Relaxed structures: P21/c ZrO2(11-1) on Cmc21 Ag2GeS3(100)

2 cells of ZrO2(11-1) on 2 of Ag2GeS3(100), with [101] along [010]; the film is strained by +3.5% and −2.3% in the plane and −0.2% along its normal. The learned potential PET-MAD placed the film on the substrate, for up to three pairs of terminations. DFT then relaxed up to 6 Å on each side of the interface, with the rest of the substrate held and the rest of the film rigid, and the same atoms of each slab alone.

The strained slab of P21/c ZrO2(11-1) alone (96 O and 48 Zr atoms), relaxed in r2SCAN+rVV10:
144
Lattice="0 6.995 0 -12.8606 0 0 0 0 32" pbc="T T F"
O -8.087 0.993 6.9
O -1.657 4.49 6.9
O -0.862 0.626 7.333
O -7.293 4.124 7.333
O -4.052 2.653 7.397
O -10.482 6.151 7.397
Zr -1.873 2.714 7.787
Zr -8.303 6.211 7.787
O -10.28 2.349 7.884
O -3.85 5.846 7.884
O -12.667 2.856 8.012
O -6.237 6.353 8.012
Zr -11.816 0.837 8.059
Zr -5.386 4.334 8.059
Zr -4.724 0.782 8.306
Zr -8.248 2.433 8.265
Zr -11.155 4.279 8.306
Zr -1.818 5.93 8.265
O -6.13 2.257 8.859
O -12.56 5.754 8.859
O -2.79 0.993 9.008
O -9.22 4.491 9.008
O -8.585 0.465 9.343
O -2.155 3.962 9.343
O -12.019 1.004 10.027
O -5.589 4.501 10.027
O -4.964 0.445 10.396
O -11.394 3.942 10.396
O -8.086 2.675 10.561
O -1.656 6.172 10.561
Zr -5.934 2.481 10.958
Zr -12.364 5.978 10.958
Zr -2.952 0.725 11.181
O -3.919 2.688 11.186
Zr -9.382 4.223 11.181
O -10.349 6.185 11.186
Zr -8.835 0.615 11.343
Zr -2.405 4.112 11.343
O -1.451 2.146 11.358
O -7.882 5.643 11.358
Zr -12.325 2.369 11.591
Zr -5.894 5.867 11.591
O -10.171 2.143 11.98
O -3.741 5.641 11.98
O -6.832 0.89 12.102
O -0.402 4.388 12.102
O -12.561 0.359 12.486
O -6.13 3.856 12.486
O -3.316 0.878 13.197
O -9.746 4.375 13.197
O -9.035 0.336 13.58
O -2.604 3.833 13.58
O -12.147 2.604 13.711
O -5.716 6.101 13.711
Zr -9.978 2.38 14.103
Zr -3.548 5.877 14.103
O -7.975 2.594 14.312
O -1.544 6.091 14.312
Zr -7.064 0.636 14.357
Zr -0.634 4.134 14.357
Zr -0.02 0.511 14.485
O -5.54 2.051 14.531
Zr -6.45 4.009 14.485
O -11.97 5.548 14.531
Zr -3.536 2.267 14.738
Zr -9.966 5.764 14.738
O -1.367 2.044 15.128
O -7.797 5.542 15.128
O -10.913 0.814 15.263
O -4.483 4.311 15.263
O -3.764 0.269 15.645
O -10.194 3.767 15.645
O -7.379 0.789 16.357
O -0.949 4.286 16.357
O -0.238 0.247 16.739
O -6.668 3.744 16.739
O -3.35 2.514 16.871
O -9.78 6.012 16.871
Zr -1.181 2.291 17.262
Zr -7.612 5.788 17.262
Zr -11.128 0.547 17.516
O -12.038 2.505 17.472
Zr -4.698 4.045 17.516
O -5.608 6.002 17.472
Zr -4.083 0.422 17.644
Zr -10.514 3.92 17.644
O -9.603 1.961 17.69
O -3.173 5.459 17.69
Zr -7.599 2.177 17.898
Zr -1.169 5.675 17.898
O -5.431 1.955 18.287
O -11.861 5.453 18.287
O -2.116 0.725 18.422
O -8.546 4.222 18.422
O -7.827 0.18 18.804
O -1.397 3.678 18.804
O -11.443 0.7 19.516
O -5.013 4.197 19.516
O -4.302 0.157 19.899
O -10.732 3.655 19.899
O -7.404 2.414 20.014
O -0.974 5.912 20.014
Zr -5.251 2.184 20.411
Zr -11.681 5.682 20.411
O -3.265 2.402 20.649
O -9.695 5.899 20.649
Zr -2.309 0.439 20.662
Zr -8.739 3.937 20.662
Zr -8.193 0.333 20.818
O -0.799 1.871 20.81
Zr -1.762 3.831 20.818
O -7.23 5.368 20.81
Zr -11.645 2.078 21.043
Zr -5.215 5.575 21.043
O -9.485 1.873 21.447
O -3.055 5.371 21.447
O -6.187 0.614 21.596
O -12.618 4.111 21.596
O -11.993 0.061 21.969
O -5.562 3.558 21.969
O -2.54 0.574 22.665
O -8.97 4.071 22.665
O -8.352 0.066 22.998
O -1.922 3.563 22.998
O -11.435 2.308 23.137
O -5.004 5.805 23.137
Zr -6.423 0.264 23.692
Zr -9.32 2.094 23.738
Zr -12.853 3.762 23.692
Zr -2.89 5.592 23.738
Zr -12.19 0.216 23.938
Zr -5.759 3.714 23.938
O -4.903 1.693 23.962
O -11.333 5.19 23.962
Zr -2.846 1.811 24.216
O -7.29 2.196 24.152
Zr -9.277 5.309 24.216
O -0.86 5.693 24.152
O -0.65 1.895 24.607
O -7.081 5.392 24.607
O -10.295 0.426 24.672
O -3.864 3.924 24.672
O -3.069 0.057 25.108
O -9.499 3.554 25.108
